Computed properties of AuSb3O6 (P2/m)

This crystal was built from CuBi3O6 (P-1; itself a constructed crystal) by replacing Cu by Au, then replacing Bi by Sb.

Method
PBEsol: plane-wave DFT (VASP), gave the structure
HSE06: hybrid DFT (VASP), at the PBEsol geometry

Computing times, on virtual CPUs of a shared Intel Xeon server
Method | k-points | One run
PBEsol (VASP) | 7×5×4 | 2.6 min on 1 CPU
r2SCAN (VASP) | 7×5×4 | 2.5 min on 2 CPUs
TM (VASP) | 7×5×4 | 2.1 min on 4 CPUs
r2SCAN0 (VASP) | 4×3×2 | 4.7 min on 8 CPUs
HSE06 (VASP) | 4×3×2 | 5.2 min on 8 CPUs
One run is the wall time to compute the 10-atom cell from scratch, at fixed geometry with those k-points, plus any analysis of its bands, orbitals and charges, which differs between methods.

A machine-learned potential finds that this structure, once disturbed, distorts and gains at least 70 meV per atom. Spin-orbit coupling is left out of the properties listed below, though the crystal holds Sb.

Structure
The crystal is monoclinic (P2/m). Its primitive cell in JSON:
{"lattice_angstrom": [[4.0014, 0.004, 0.1134], [-0.0062, 5.4857, 0.0254], [-1.2527, -0.0325, 6.7035]], "species": ["O", "O", "O", "O", "O", "O", "Au", "Sb", "Sb", "Sb"], "fractional": [[0.0318, 0.2461, 0.2882], [0.9682, 0.7539, 0.7118], [0.0318, 0.7539, 0.2882], [0.9682, 0.2461, 0.7118], [0.5, 0.7289, 0.0], [0.5, 0.2711, 0.0], [0.0, 0.0, 0.5], [0.0, 0.0, 0.0], [0.3835, 0.5, 0.7449], [0.6165, 0.5, 0.2551]]}

Stability
At 0 K, PBEsol finds it unstable, with imaginary vibration at the zone centre (down to 100i cm⁻¹), though local-orbital WC in the program SIESTA finds no imaginary vibration at the zone centre.

Properties
Property | PBEsol | HSE06
Band gap (eV) | 0.27 | 1.19
Formation energy (eV/atom) | −0.983 | n/a
Volume per atom (Å³) | 14.79 | n/a
Bulk modulus (GPa) | 81 | n/a

In GPAW, PBEsol gives a band gap of 0.10 eV and a formation energy of −0.899 eV/atom. r2SCAN0 typically makes a semiconductor's gap 0.7 eV too wide. The hybrid r2SCAN0 in the program VASP disagrees on the band gap, giving 2.01 eV.